Relaxed crystal structures

Li4TiV3O8 (C2/m), relaxed in r2SCAN+U:
{"group": "C2/m", "cell": {"a": 10.092, "b": 5.879, "c": 5.939, "beta": 125.04}, "sites": [["Li", "2a", 0, 0, 0], ["Li", "2b", 0, 0.5, 0], ["Li", "4e", 0.25, 0.25, 0], ["Ti", "2c", 0, 0, 0.5], ["V", "2d", 0, 0.5, 0.5], ["V", "4f", 0.25, 0.25, 0.5], ["O", "4i", 0.2386, 0, 0.7358], ["O", "4i", 0.2521, 0, 0.2685], ["O", "8j", 0.0059, 0.2406, 0.2691]]}

Ba3TiTc2O9 (Amm2), relaxed in r2SCAN+U:
{"group": "Amm2", "cell": {"a": 12.072, "b": 5.688, "c": 5.694}, "sites": [["Ba", "4c", 0.1655, 0, 0.5], ["Ba", "2b", 0.5, 0, 0.4971], ["Ti", "2a", 0, 0, 0.0132], ["Tc", "4c", 0.3322, 0, -0.0029], ["O", "4d", 0, 0.2464, 0.2385], ["O", "4c", 0.1639, 0, 0.995], ["O", "8f", 0.3323, 0.2499, 0.2472], ["O", "2b", 0.5, 0, 0.9975]]}

TiTcO4 (C2/m), relaxed in r2SCAN+U:
{"group": "C2/m", "cell": {"a": 9.359, "b": 5.845, "c": 4.689, "beta": 91.33}, "sites": [["Tc", "4g", 0, 0.7265, 0], ["Ti", "4i", 0.2322, 0, 0.5087], ["O", "8j", 0.1526, 0.2585, 0.3072], ["O", "4i", 0.389, 0, 0.2107], ["O", "4i", 0.0926, 0, 0.8075]]}

Ba3TiRe2O9 (Amm2), relaxed in r2SCAN+U:
{"group": "Amm2", "cell": {"a": 12.089, "b": 5.691, "c": 5.692}, "sites": [["Ba", "4c", 0.1637, 0, 0.5], ["Ba", "2b", 0.5, 0, 0.4984], ["Ti", "2a", 0, 0, 0.008], ["Re", "4c", 0.3316, 0, 0.9983], ["O", "4d", 0, 0.2478, 0.2427], ["O", "4c", 0.164, 0, 0.9973], ["O", "8f", 0.3322, 0.25, 0.2484], ["O", "2b", 0.5, 0, 0.9986]]}

NaTiSi2O6 (P-1), relaxed in r2SCAN+U:
{"group": "P-1", "cell": {"a": 6.534, "b": 6.662, "c": 5.323, "alpha": 102.53, "beta": 102.23, "gamma": 84.93}, "sites": [["Na", "2i", 0.6974, 0.2979, 0.2571], ["Ti", "2i", 0.0989, 0.9033, 0.2451], ["Si", "2i", 0.2004, 0.3839, 0.2431], ["Si", "2i", 0.3782, 0.206, 0.7419], ["O", "2i", 0.0354, 0.2003, 0.1455], ["O", "2i", 0.1952, 0.0395, 0.6504], ["O", "2i", 0.1089, 0.6141, 0.3092], ["O", "2i", 0.6134, 0.1101, 0.8022], ["O", "2i", 0.3454, 0.3599, 0.0189], ["O", "2i", 0.3593, 0.3429, 0.516]]}
